Relaxed structures: In0.5Ga0.5As/In0.875Ga0.125As0.25P0.75 on InP(001)

Each layer is strained to the substrate's lattice, and an alloy is one quasirandom cell.

A superlattice of the two layers (As30Ga14In34P18), relaxed in r2SCAN:
96
Lattice="8.3226 0 0 0 8.3226 0 0 0 35.1622" pbc="T T T"
Ga 4.17 4.175 0.707
Ga 8.313 4.182 0.692
Ga 4.172 8.301 0.685
In 8.31 8.303 0.723
As 2.079 4.163 2.017
As 2.199 0.002 2.118
As 6.241 4.24 2.078
As 6.122 8.231 2.18
In 2.127 2.119 3.63
In 6.205 2.109 3.619
In 2.117 6.208 3.627
Ga 6.197 6.2 3.573
As 8.2 6.242 4.992
As 0.002 2.072 5.127
As 4.28 6.137 5.117
As 4.17 2.188 5.25
Ga 4.208 4.204 6.633
In 8.284 4.201 6.623
In 4.203 8.284 6.636
In 8.275 8.275 6.633
As 2.189 4.271 8.029
As 6.139 4.166 8.149
As 2.079 8.212 8.145
As 6.239 0.006 8.267
In 2.119 2.115 9.539
Ga 2.124 6.204 9.533
Ga 6.21 6.213 9.547
Ga 6.202 2.121 9.564
As 0.004 6.136 10.832
As 8.219 2.192 10.941
As 4.168 6.242 10.957
As 4.266 2.077 11.067
Ga 8.285 4.203 12.335
In 8.289 8.289 12.333
Ga 4.198 4.196 12.36
Ga 4.206 8.284 12.386
As 2.074 4.166 13.63
As 2.17 0.003 13.741
As 6.247 4.27 13.763
As 6.165 8.214 13.874
In 2.095 2.123 15.254
In 6.233 2.118 15.278
In 2.091 6.207 15.255
Ga 6.229 6.203 15.291
As 4.248 6.189 16.739
As 8.235 6.2 16.721
As 0.013 2.121 16.817
As 4.154 2.131 16.836
In 4.174 8.296 18.276
In 8.313 8.296 18.276
In 4.166 4.192 18.424
In 8.32 4.189 18.421
As 2.082 8.288 19.83
As 6.244 8.319 19.842
P 2.093 4.197 19.906
P 6.233 4.171 19.894
In 2.104 2.091 21.353
In 6.223 2.107 21.367
In 2.099 6.235 21.445
In 6.23 6.222 21.385
P 0 2.1 22.786
P 4.167 1.997 22.872
P 8.296 6.227 22.854
P 4.198 6.333 22.918
Ga 4.224 0.02 24.235
In 8.256 0.03 24.251
In 4.181 4.149 24.279
In 8.296 4.134 24.301
As 2.183 8.316 25.606
P 6.131 0.096 25.697
P 2.086 4.171 25.698
P 6.226 4.067 25.787
In 2.138 2.1 27.135
Ga 6.17 2.07 27.091
In 6.216 6.259 27.132
In 2.096 6.224 27.171
P 4.272 2.091 28.533
As 8.208 2.074 28.495
P 4.167 6.232 28.631
P 8.309 6.235 28.592
In 4.185 0.026 30.027
In 4.192 4.135 30.064
In 8.296 4.168 30.088
In 8.305 8.303 30.051
P 2.097 4.131 31.52
As 2.089 0.025 31.584
P 6.228 4.159 31.571
As 6.238 8.32 31.623
In 2.107 6.173 33.042
In 2.097 2.146 33.117
In 6.229 2.142 33.102
In 6.219 6.176 33.098
P 0.014 6.133 34.504
P 4.177 2.093 34.619
P 8.311 2.189 34.558
P 4.15 6.222 34.583
